Relaxed structures from a DFT study of these cases:
- an O vacancy with added S near the interface of amorphous Al2O3 on amorphous InGaZn4O7
- an O vacancy near the interface of amorphous Al2O3 on amorphous InGaZn4O7

They can include metastable forms and reference structures, such as a clean host or a free molecule. Learned potentials proposed many of the starting structures, and made any amorphous part.

A periodic cell (Al52Ga11In11O154SZn44, charge +3, net moment 1 μB), relaxed in HSE06:
273
Lattice="11 0 0 0 11 0 0 0 25.5228" pbc="T T T"
O 2.166 0.335 0.039
Zn 3.55 4.409 0.033
Al 3.599 1.37 0.055
O 5.496 3.894 0.149
Zn 0.53 1.336 0.196
O 8.541 7.777 0.192
Al 10.68 4.59 0.361
Zn 2.231 6.996 0.404
Zn 10.501 7.917 0.41
Zn 5.076 8.656 0.411
Ga 6.622 0.516 0.514
O 6.977 9.75 0.617
In 7.565 5.844 0.664
O 3.193 8.853 0.806
Zn 8.617 2.329 1.415
O 2.994 5.606 1.442
O 6.012 7.2 1.441
O 3.936 1.909 1.713
O 10.411 1.563 1.844
O 6.828 1.402 2.127
O 7.74 3.989 2.078
O 10.846 4.481 2.15
O 0.871 7.601 2.087
In 7.731 8.451 2.131
In 5.685 3.202 2.193
Zn 4.471 6.49 2.37
Zn 1.354 5.7 2.569
O 8.682 6.605 2.566
Zn 2.359 8.888 2.638
Zn 10.706 10.896 2.787
Ga 3.045 0.955 3.04
O 9.518 9.37 2.961
O 1.67 10.682 3.068
Zn 0.326 2.79 3.162
O 4.914 4.819 3.309
Zn 10.472 7.686 3.489
In 8.935 4.832 3.625
O 3.808 7.873 3.623
O 6.944 9.55 3.679
Zn 6.325 0.538 3.781
O 2.153 2.423 3.837
O 4.409 10.952 3.756
O 1.957 5.451 4.443
Zn 5.195 9.013 4.434
O 5.304 2.41 4.583
In 3.447 3.853 4.618
Ga 8.657 10.008 4.602
O 10.194 3.399 4.712
O 10.296 0.155 4.791
Zn 5.751 5.799 4.801
O 0.968 8.393 4.799
O 9.935 6.332 5.033
Zn 2.625 7.283 5.07
Zn 1.111 10.357 5.135
O 7.64 0.417 5.34
O 7.554 5.02 5.259
Zn 4.387 0.729 5.606
O 6.373 7.409 5.583
In 0.368 4.875 5.719
Zn 9.394 1.58 5.836
O 8.943 8.665 5.824
Ga 8.148 6.894 5.918
O 4.642 4.716 6.048
O 2.527 0.363 6.149
In 6.442 3.32 6.142
O 4.941 9.83 6.211
In 10.795 8.035 6.519
O 1.769 3.636 6.702
Zn 1.42 1.736 6.761
O 3.315 7.716 6.828
Zn 6.606 10.744 6.872
O 8.15 2.447 7.085
Zn 5.414 8.132 7.222
Zn 3.004 9.656 7.249
O 5.425 1.438 7.285
O 0.548 6.255 7.381
O 0.918 9.497 7.401
O 10.697 1.483 7.501
O 8.663 6.902 7.748
Zn 4.682 5.152 7.917
O 6.226 4.027 8.196
Zn 2.292 6.853 8.155
O 6.716 9.469 8.329
Zn 9.659 2.809 8.443
Zn 3.985 1.146 8.483
Zn 0.03 10.807 8.476
Zn 6.855 2.243 8.584
Ga 1.914 3.825 8.551
O 5.563 6.756 8.6
Zn 7.286 5.641 8.726
Zn 10.236 5.805 8.856
O 2.402 2.092 8.983
O 3.092 5.145 8.997
O 3.843 10.309 9
O 8.825 4.492 9.123
In 8.302 8.47 9.249
O 0.407 4.157 9.483
O 9.462 10.182 9.5
O 2.401 7.534 9.98
Zn 5.708 10.082 9.967
O 6.51 1.081 10.118
O 8.971 2.082 10.202
O 10.326 7.244 10.2
O 1.03 10.758 10.197
Zn 5.687 7.322 10.447
O 7.578 6.912 10.459
Ga 8.366 0.333 10.568
O 4.397 2.766 10.716
In 2.812 9.563 10.704
Ga 8.565 3.796 10.813
Zn 3.363 5.931 10.806
In 1.793 1.492 10.914
Ga 0.907 7.302 11.041
O 7.373 9.82 11.104
O 4.723 8.836 11.24
Zn 10.564 9.841 11.291
O 6.833 3.831 11.43
Zn 0.419 4.353 11.43
Ga 6.029 2.2 11.47
S 3.505 3.574 11.715
O 3.289 0.333 11.845
O 9.604 4.918 11.833
O 4.924 6.172 11.936
Zn 8.944 6.88 11.86
O 1.148 8.83 12.005
O 0.509 2.537 12.134
O 1.599 5.855 12.066
O 9.404 0.198 12.171
Zn 6.408 5.236 12.755
O 9.496 8.521 12.779
Ga 10.027 1.688 13.001
Zn 4.829 7.926 12.993
Zn 7.91 9.693 12.993
O 5.649 1.532 13.168
O 8.495 2.689 13.266
Al 3.991 0.579 13.424
Zn 9.18 4.604 13.742
O 7.952 6.122 13.668
Zn 0.165 8.629 13.717
Al 2.055 6.158 13.816
O 3.1 7.584 13.852
Zn 4.253 3.407 14.063
O 6.403 8.404 14.094
O 3.096 1.849 14.158
Zn 1.359 2.752 14.224
Ga 7.034 2.333 14.312
O 0.054 1.234 14.399
O 6.131 4.04 14.393
O 2.631 4.613 14.447
O 4.212 10.061 14.396
O 10.751 4.009 14.53
O 0.614 6.844 14.589
O 7.25 10.737 14.605
O 1.298 9.733 14.867
Al 7.537 7.308 14.952
Al 2.866 8.921 14.98
Al 5.831 9.827 15.254
Al 0.323 0.035 15.588
O 9.059 7.833 15.868
O 7.728 1.899 15.953
Al 10.654 6.992 16.005
O 9.672 10.433 15.994
Al 8.089 0.201 16.077
Al 5.906 4.835 16.107
O 4.272 5.676 16.098
O 4.595 3.207 16.229
Al 10.831 3.918 16.242
O 6.695 6.458 16.198
O 1.532 3.279 16.346
Al 3.103 4.273 16.261
O 5.367 0.186 16.591
O 3.066 8.252 16.591
O 6.412 8.938 16.702
O 10.181 5.525 16.775
O 7.413 4.247 17.013
O 0.822 0.616 17.08
O 0.239 8.257 17.119
Al 9.65 9.072 17.095
Al 4.874 1.767 17.235
O 9.825 3.04 17.314
Al 3.588 6.518 17.547
Al 1.603 2.005 17.617
Al 7.958 2.618 17.616
Al 8.639 5.317 17.707
Al 6.439 7.465 17.812
O 7.745 10.957 17.806
O 2.903 4.83 17.93
Al 1.846 8.621 17.885
O 3.275 1.525 17.976
Al 6.086 10.241 18.026
O 6.186 2.408 18.282
O 5.084 6.498 18.488
O 7.823 6.624 18.559
O 2.424 7.207 18.686
O 9.451 9.453 18.777
O 2.192 10.045 18.819
O 1.085 2.968 18.985
O 8.805 1.906 19.101
O 5.908 8.801 19.074
Al 10.2 3.082 19.192
O 5.095 0.161 19.335
Al 8.931 0.159 19.329
Al 3.325 0.314 19.278
O 9.143 4.566 19.251
Al 2.476 4.235 19.546
Al 5.737 3.146 19.801
O 3.935 3.175 20.097
O 6.462 4.731 20.135
O 1.104 5.319 20.125
O 0.718 8.427 20.149
Al 9.991 8.518 20.149
Al 5.191 5.95 20.171
O 10.66 0.276 20.295
Al 8.152 5.656 20.258
Al 2.01 6.982 20.394
Al 1.161 10.162 20.448
O 9.283 7.03 20.534
Al 5.019 8.664 20.612
O 7.729 10.827 20.611
O 3.546 5.614 20.657
O 2.438 0.417 20.799
Al 6.085 0.381 20.925
O 10.53 3.026 21.004
O 3.29 8.356 21.011
O 5.854 2.098 21.195
O 5.852 7.194 21.232
Al 0.56 4.367 21.473
Al 10.733 1.423 21.728
O 9.52 9.22 21.709
O 5.263 10.014 21.682
Al 4.181 2.673 21.872
O 2.199 3.757 22.053
O 8.36 5.579 22.104
O 1.819 6.661 22.179
Al 9.007 7.316 22.268
Al 8.379 10.496 22.283
O 0.932 10.094 22.372
Al 3.27 5.364 22.547
Al 2.336 0.328 22.601
O 9.214 1.137 22.561
O 3.93 1.171 22.783
O 4.698 4.122 22.818
Al 2.959 8.095 22.79
O 6.808 0.345 23.016
O 1.06 1.624 22.967
O 10.782 4.821 23.002
O 7.608 7.983 23.042
Al 5.957 7.253 23.134
O 4.197 6.853 23.185
O 10.426 7.516 23.325
O 7.546 3.398 23.416
Al 8.956 4.582 23.385
Al 10.601 9.34 23.404
Al 5.04 10.588 23.416
O 3.233 9.87 23.516
Al 7.875 1.679 23.573
Al 0.811 6.373 23.694
Al 1.628 3.275 23.798
O 8.945 9.975 23.945
Al 6.032 4.242 23.997
O 2.259 5.099 24.099
O 5.729 8.897 24.125
O 6.518 5.903 24.238
O 1.924 7.886 24.257
Al 7.677 8.921 24.594
O 3.004 2.749 24.767
Al 2.109 9.592 25.044
O 5.026 0.437 25.104
O 0.379 3.169 25.123
O 0.288 9.572 25.105
O 9.064 4.739 25.161
O 7.986 1.495 25.297
O 0.335 6.155 25.451

A periodic cell (Al52Ga11In11O154SZn44, charge +4), relaxed in HSE06:
273
Lattice="11 0 0 0 11 0 0 0 25.5228" pbc="T T T"
O 2.196 0.333 0.019
Al 3.632 1.363 0.037
Zn 3.594 4.399 0.043
Zn 0.552 1.324 0.157
O 5.536 3.896 0.153
O 8.561 7.77 0.188
Al 10.696 4.586 0.35
Zn 2.269 6.975 0.36
Zn 10.52 7.913 0.381
Zn 5.1 8.668 0.392
Ga 6.653 0.51 0.5
In 7.575 5.841 0.65
O 6.997 9.742 0.601
O 3.216 8.847 0.784
Zn 8.64 2.317 1.381
O 3.006 5.608 1.43
O 6.036 7.214 1.427
O 3.98 1.888 1.697
O 10.439 1.56 1.817
O 7.781 3.993 2.043
O 6.891 1.375 2.107
O 10.86 4.477 2.144
O 0.886 7.605 2.08
In 7.742 8.458 2.121
In 5.747 3.191 2.211
Zn 4.48 6.526 2.336
Zn 1.365 5.704 2.539
O 8.697 6.614 2.578
Zn 2.364 8.894 2.589
Zn 10.691 10.892 2.74
Ga 3.08 0.965 3.014
O 9.533 9.362 2.97
O 1.689 10.701 3.018
Zn 0.352 2.774 3.137
O 4.917 4.862 3.25
Zn 10.463 7.657 3.435
In 8.968 4.809 3.589
O 3.818 7.911 3.589
O 6.968 9.588 3.664
Zn 6.347 0.618 3.815
O 2.185 2.416 3.83
O 4.411 10.992 3.83
O 5.489 2.499 4.37
O 1.966 5.446 4.424
Zn 5.239 9.013 4.377
In 3.485 3.866 4.526
Ga 8.673 10 4.606
O 10.219 3.377 4.691
Zn 5.803 5.73 4.742
O 10.313 0.157 4.778
O 0.993 8.437 4.788
O 9.969 6.346 5.002
Zn 2.627 7.285 4.998
Zn 1.139 10.402 5.001
O 7.6 4.991 5.235
O 7.684 0.408 5.367
O 6.402 7.368 5.483
Zn 4.312 0.556 5.68
In 0.387 4.832 5.691
Zn 9.426 1.571 5.842
Ga 8.174 6.847 5.842
O 8.931 8.662 5.873
O 4.651 4.666 6.005
In 6.454 3.246 6.095
O 2.443 0.244 6.216
O 5.009 9.728 6.225
In 10.823 8.024 6.454
O 1.754 3.61 6.741
O 3.267 7.691 6.786
Zn 1.472 1.705 6.896
Zn 6.643 10.685 6.854
Zn 5.316 7.991 7.048
O 5.422 1.412 7.073
O 8.207 2.489 7.075
Zn 2.907 9.593 7.32
O 0.475 6.194 7.354
O 10.707 1.438 7.584
O 0.875 9.307 7.647
O 8.627 6.778 7.694
Zn 4.618 5.082 7.88
O 6.188 3.999 8.142
Zn 2.18 6.843 8.074
O 6.862 9.532 8.435
Zn 4.18 1.217 8.538
Zn 9.683 2.821 8.462
O 5.562 6.724 8.479
Zn 0.051 10.779 8.533
Zn 6.966 2.294 8.618
Ga 1.94 3.853 8.576
Zn 7.258 5.574 8.625
Zn 10.201 5.709 8.83
O 2.547 2.142 8.976
O 3.066 5.231 9.022
O 3.905 10.253 8.999
In 8.491 8.385 9.075
O 8.758 4.444 9.221
O 0.372 4.081 9.465
O 9.485 10.126 9.668
O 2.162 7.655 9.838
Zn 5.751 10.336 9.827
O 5.751 1.353 9.855
O 8.527 2.02 10.07
O 10.192 7.199 10.14
Zn 5.766 7.607 10.14
O 1.133 10.908 10.218
O 7.525 7.085 10.443
In 2.783 9.55 10.64
Ga 8.434 0.304 10.695
Zn 3.365 6.345 10.694
Ga 8.423 3.736 10.905
In 2.064 1.586 10.957
Ga 0.755 7.369 10.997
O 3.934 3.015 11.23
O 4.4 8.171 11.28
Zn 10.719 10.034 11.33
O 7.014 10.364 11.344
Ga 5.661 2.242 11.417
Zn 0.383 4.399 11.416
O 6.669 3.789 11.451
O 3.465 0.202 11.794
O 9.524 4.902 11.826
Zn 8.857 6.91 11.85
O 1.461 5.967 12.021
O 1.092 8.858 12.003
O 0.649 2.591 12.109
O 4.502 5.405 12.051
O 9.545 0.296 12.191
S 3.628 4.094 12.375
O 9.353 8.562 12.793
Zn 6.412 5.096 12.876
Ga 10.151 1.801 13.042
Zn 7.829 9.742 13.038
O 8.525 2.694 13.137
O 5.612 1.544 13.185
Zn 4.767 8.059 13.152
Al 4.007 0.496 13.418
O 7.882 6.149 13.64
Zn 0.037 8.684 13.713
Zn 9.16 4.663 13.755
Al 1.912 6.193 13.79
O 3.046 7.556 13.876
O 3.037 1.729 14.089
O 6.399 8.445 14.102
Ga 7.138 2.238 14.26
Zn 1.424 2.82 14.258
Zn 4.429 3.083 14.275
O 0.119 1.27 14.431
O 4.214 9.981 14.394
O 10.66 3.934 14.528
O 6.276 3.966 14.506
O 0.475 6.9 14.523
O 2.421 4.719 14.577
O 7.214 10.812 14.63
O 1.264 9.727 14.852
Al 7.546 7.345 14.961
Al 2.8 8.888 15.013
Al 5.822 9.864 15.32
Al 0.336 0.046 15.602
O 7.829 1.92 15.934
O 9.059 7.847 15.871
Al 10.642 6.998 16.016
O 9.677 10.423 15.965
Al 8.121 0.218 16.096
Al 5.979 4.854 16.139
O 4.328 5.618 16.105
O 4.505 3.123 16.226
Al 10.826 3.889 16.243
O 6.713 6.483 16.193
Al 3.068 4.284 16.252
O 1.512 3.229 16.364
O 5.348 0.17 16.61
O 3.047 8.222 16.604
O 6.472 8.954 16.711
O 10.202 5.513 16.763
O 0.794 0.579 17.125
O 7.44 4.261 17.066
O 0.244 8.247 17.129
Al 9.666 9.082 17.1
Al 4.849 1.739 17.285
O 9.833 3.047 17.352
Al 3.613 6.495 17.547
Al 1.587 1.973 17.65
Al 7.978 2.616 17.627
Al 8.69 5.31 17.743
Al 6.47 7.47 17.827
O 7.757 10.995 17.811
O 2.9 4.825 17.921
Al 1.841 8.594 17.937
O 3.257 1.497 18.008
Al 6.117 10.251 18.058
O 6.185 2.419 18.261
O 5.115 6.487 18.481
O 7.86 6.633 18.555
O 2.461 7.182 18.7
O 9.456 9.466 18.775
O 2.225 10.03 18.833
O 1.094 2.96 19.006
O 8.803 1.922 19.132
O 5.914 8.799 19.071
Al 10.214 3.086 19.224
O 5.124 0.181 19.337
Al 8.958 0.174 19.349
Al 3.347 0.295 19.306
O 9.185 4.583 19.288
Al 2.488 4.224 19.543
Al 5.759 3.148 19.799
O 3.956 3.177 20.089
O 6.488 4.731 20.132
O 1.125 5.31 20.128
O 0.735 8.425 20.11
Al 10.004 8.521 20.141
Al 5.21 5.944 20.171
O 10.68 0.28 20.293
Al 8.169 5.66 20.276
Al 2.038 6.962 20.4
O 9.297 7.038 20.537
Al 1.178 10.158 20.454
Al 5.029 8.657 20.615
O 7.745 10.812 20.606
O 3.566 5.611 20.66
O 2.45 0.417 20.81
Al 6.115 0.388 20.957
O 10.549 3.022 21.028
O 3.301 8.351 21.008
O 5.875 2.108 21.194
O 5.871 7.192 21.226
Al 0.586 4.363 21.481
Al 10.759 1.416 21.739
O 9.552 9.222 21.705
O 5.266 10.015 21.671
Al 4.196 2.678 21.871
O 2.225 3.75 22.06
O 8.379 5.585 22.11
O 1.834 6.656 22.178
Al 9.029 7.319 22.27
Al 8.399 10.485 22.279
O 0.95 10.09 22.367
Al 2.357 0.328 22.608
O 9.232 1.126 22.55
Al 3.295 5.363 22.553
O 3.951 1.172 22.781
O 4.72 4.124 22.817
Al 2.974 8.094 22.785
O 6.821 0.347 22.982
O 1.08 1.617 22.983
O 10.804 4.828 23.003
O 7.626 7.989 23.03
Al 5.975 7.254 23.128
O 4.213 6.857 23.183
O 10.442 7.52 23.332
O 7.567 3.4 23.402
Al 8.979 4.58 23.38
Al 10.619 9.343 23.402
Al 5.054 10.579 23.409
Al 7.89 1.681 23.548
O 3.252 9.867 23.508
Al 0.823 6.368 23.687
Al 1.659 3.277 23.806
O 8.961 9.972 23.942
Al 6.056 4.242 23.994
O 2.285 5.103 24.104
O 5.748 8.898 24.108
O 6.534 5.907 24.231
O 1.93 7.892 24.245
Al 7.699 8.913 24.587
O 3.036 2.752 24.768
Al 2.127 9.592 25.032
O 5.056 0.426 25.091
O 0.405 3.17 25.12
O 0.305 9.583 25.104
O 9.084 4.74 25.152
O 8.01 1.485 25.266
O 0.357 6.152 25.449

A periodic cell (Al52Ga11In11O155Zn44), relaxed in r2SCAN:
273
Lattice="11 0 0 0 11 0 0 0 25.5228" pbc="T T T"
Al 3.625 1.387 0.033
Zn 3.578 4.424 0.07
Zn 0.552 1.357 0.209
O 5.522 3.916 0.156
O 8.56 7.764 0.175
Al 10.684 4.595 0.369
Zn 2.217 7.017 0.44
Zn 5.084 8.654 0.415
Ga 6.633 0.511 0.537
Zn 10.502 7.915 0.484
O 6.996 9.742 0.607
In 7.548 5.805 0.687
O 3.207 8.889 0.806
Zn 8.608 2.309 1.444
O 2.984 5.617 1.445
O 5.993 7.206 1.426
O 3.954 1.888 1.689
O 10.408 1.551 1.8
O 7.734 3.976 2.049
O 6.867 1.366 2.137
O 10.854 4.466 2.148
O 0.891 7.601 2.086
In 7.734 8.429 2.141
In 5.691 3.195 2.288
Zn 4.465 6.505 2.401
O 8.662 6.562 2.533
Zn 1.361 5.672 2.615
Zn 2.387 8.889 2.66
Zn 10.676 10.873 2.72
O 9.549 9.314 2.946
Ga 3.06 0.96 3.032
O 1.665 10.686 2.965
Zn 0.324 2.752 3.169
O 4.854 4.858 3.331
Zn 10.515 7.659 3.522
In 8.939 4.791 3.625
O 3.803 7.894 3.636
O 6.966 9.581 3.668
O 2.145 2.398 3.813
O 4.395 10.955 3.796
Zn 6.32 0.606 3.858
O 5.459 2.473 4.393
Zn 5.267 8.954 4.438
O 1.935 5.454 4.476
Ga 8.674 10.001 4.611
O 10.298 0.146 4.736
O 10.166 3.321 4.694
In 3.405 3.827 4.702
Zn 5.746 5.755 4.818
O 0.992 8.414 4.823
O 9.958 6.337 5.003
Zn 1.106 10.382 4.984
Zn 2.637 7.253 5.101
O 7.566 5.005 5.26
O 7.686 0.425 5.355
O 6.377 7.395 5.537
Zn 4.305 0.546 5.669
Zn 9.437 1.599 5.819
In 0.346 4.792 5.776
Ga 8.159 6.859 5.866
O 8.941 8.665 5.867
O 2.433 0.183 6.144
In 6.454 3.244 6.143
O 4.677 4.666 6.09
O 5.028 9.746 6.215
In 10.823 7.982 6.543
O 1.878 3.564 6.649
Zn 1.534 1.645 6.934
O 3.312 7.654 6.863
Zn 6.656 10.743 6.881
O 5.427 1.427 7.046
O 8.216 2.46 7.11
Zn 5.377 8.09 7.205
Zn 2.902 9.571 7.312
O 10.718 1.422 7.522
O 0.564 6.178 7.45
O 8.677 6.778 7.7
O 0.921 9.24 7.725
Zn 4.66 5.082 7.967
O 6.216 3.964 8.228
Zn 2.288 6.845 8.253
Zn 9.733 2.843 8.438
O 6.809 9.547 8.4
Zn 4.213 1.153 8.532
Ga 1.978 3.792 8.518
O 5.603 6.716 8.538
Zn 0.063 10.768 8.46
Zn 6.976 2.22 8.647
Zn 7.277 5.584 8.678
O 2.519 2.043 8.85
Zn 10.237 5.719 8.881
O 3.867 10.254 8.901
O 3.093 5.116 9.107
In 8.406 8.393 9.08
O 8.784 4.459 9.218
O 0.396 3.976 9.428
O 9.513 10.107 9.624
O 5.753 1.256 9.858
Zn 5.72 10.146 9.968
O 8.617 2.006 10.066
O 2.404 7.524 10.066
O 1.176 10.858 10.133
O 10.255 7.132 10.287
Zn 5.615 7.307 10.373
O 7.549 7.082 10.462
In 2.868 9.53 10.618
Ga 8.507 0.297 10.687
In 2.031 1.583 10.91
Ga 8.383 3.712 10.875
Zn 3.382 5.56 11.026
O 3.803 2.869 11.113
Ga 0.887 7.257 11.05
O 4.785 8.858 11.207
Zn 10.816 9.999 11.187
Ga 5.56 2.241 11.366
O 6.625 3.743 11.407
Zn 0.347 4.313 11.378
O 7.118 10.399 11.361
O 9.523 4.81 11.82
O 3.282 0.186 11.886
O 4.961 6.241 11.931
Zn 8.847 6.829 11.873
O 0.574 2.517 12.116
O 3.554 3.884 12.146
O 1.506 5.797 12.078
O 0.932 8.766 12.086
O 9.617 0.126 12.215
Zn 6.282 5.161 12.746
Ga 10.1 1.693 13.023
Zn 4.827 7.934 12.959
Zn 7.722 9.724 13.025
O 5.519 1.556 13.147
O 8.482 2.601 13.165
Al 3.934 0.552 13.448
O 9.026 8.283 13.355
O 7.87 5.99 13.605
Zn 9.116 4.534 13.732
Zn 10.903 8.627 13.744
Al 1.994 6.162 13.79
O 3.058 7.584 13.783
Zn 4.196 3.348 13.994
Zn 1.384 2.849 14.136
O 6.36 8.453 14.101
O 2.996 1.798 14.153
Ga 6.991 2.236 14.216
O 6.141 3.989 14.387
O 4.156 10.053 14.438
O 0.026 1.347 14.507
O 10.726 4.038 14.498
O 2.584 4.671 14.507
O 0.591 6.881 14.604
O 7.16 10.838 14.624
Al 7.745 7.404 14.732
O 1.209 9.718 14.833
Al 2.792 8.908 14.911
Al 5.779 9.834 15.268
Al 0.32 0.059 15.586
O 7.746 1.947 15.908
Al 6.037 4.957 15.976
O 9.124 7.817 15.982
O 9.653 10.453 15.988
Al 8.078 0.242 16.073
O 4.492 3.127 16.13
O 4.372 5.666 16.083
O 6.84 6.562 16.075
Al 10.719 7.001 16.069
Al 10.842 3.898 16.208
Al 3.126 4.276 16.223
O 1.527 3.274 16.349
O 3.065 8.241 16.533
O 5.32 0.192 16.62
O 6.431 9.005 16.714
O 10.26 5.511 16.807
O 7.447 4.307 16.984
O 0.829 0.572 17.113
Al 9.699 9.098 17.104
Al 4.838 1.792 17.188
O 0.294 8.288 17.174
O 9.837 3.018 17.294
Al 3.635 6.536 17.498
Al 1.599 1.999 17.6
Al 7.955 2.655 17.571
Al 8.673 5.381 17.668
Al 6.498 7.501 17.728
O 7.737 0.032 17.812
O 2.925 4.864 17.892
Al 1.912 8.652 17.87
O 3.269 1.546 18.001
Al 6.087 10.283 18.038
O 6.168 2.452 18.224
O 5.138 6.539 18.436
O 7.844 6.663 18.546
O 2.498 7.242 18.679
O 9.46 9.501 18.778
O 2.25 10.056 18.837
O 1.095 2.983 18.974
O 8.783 1.963 19.115
O 5.934 8.832 19.073
Al 10.204 3.113 19.168
O 9.172 4.61 19.218
Al 8.929 0.208 19.315
Al 3.354 0.349 19.3
O 5.119 0.199 19.372
Al 2.488 4.252 19.502
Al 5.749 3.164 19.763
O 3.945 3.195 20.076
O 6.484 4.749 20.1
O 1.13 5.349 20.099
Al 5.222 5.982 20.12
Al 10.014 8.551 20.137
Al 8.171 5.684 20.228
O 0.743 8.45 20.157
O 10.684 0.312 20.291
Al 2.049 7.008 20.38
O 9.314 7.055 20.514
Al 1.186 10.186 20.455
O 3.579 5.642 20.63
Al 5.045 8.686 20.601
O 7.751 10.853 20.611
O 2.453 0.443 20.816
Al 6.111 0.409 20.959
O 10.536 3.064 20.989
O 3.315 8.38 21.01
O 5.879 2.137 21.177
O 5.88 7.208 21.211
Al 0.581 4.399 21.454
Al 10.748 1.464 21.72
O 9.544 9.245 21.699
O 5.291 10.02 21.689
Al 4.201 2.697 21.855
O 2.22 3.784 22.036
O 8.379 5.596 22.076
O 1.843 6.679 22.167
Al 9.033 7.333 22.251
Al 8.404 10.515 22.28
O 0.949 10.112 22.39
Al 3.297 5.383 22.536
Al 2.352 0.353 22.625
O 9.234 1.163 22.56
O 3.957 1.191 22.771
O 4.719 4.144 22.799
Al 2.981 8.11 22.79
O 6.823 0.372 22.988
O 1.078 1.661 22.95
O 10.799 4.849 22.981
O 7.631 8.005 23.021
Al 5.982 7.263 23.12
O 4.221 6.868 23.169
O 10.451 7.531 23.304
O 7.553 3.414 23.392
Al 8.967 4.602 23.37
Al 10.617 9.35 23.425
Al 5.062 10.581 23.421
O 3.26 9.874 23.505
Al 7.888 1.701 23.577
Al 0.833 6.389 23.698
Al 1.658 3.305 23.797
O 8.959 9.99 23.944
Al 6.039 4.255 23.999
O 2.281 5.118 24.089
O 5.747 8.899 24.119
O 6.544 5.915 24.209
O 1.949 7.891 24.262
Al 7.702 8.917 24.6
O 3.054 2.782 24.743
Al 2.121 9.6 25.045
O 5.048 0.436 25.088
O 0.412 3.191 25.114
O 9.079 4.741 25.14
O 0.299 9.562 25.126
O 7.989 1.497 25.29
O 0.337 6.164 25.444
O 2.177 0.367 25.452
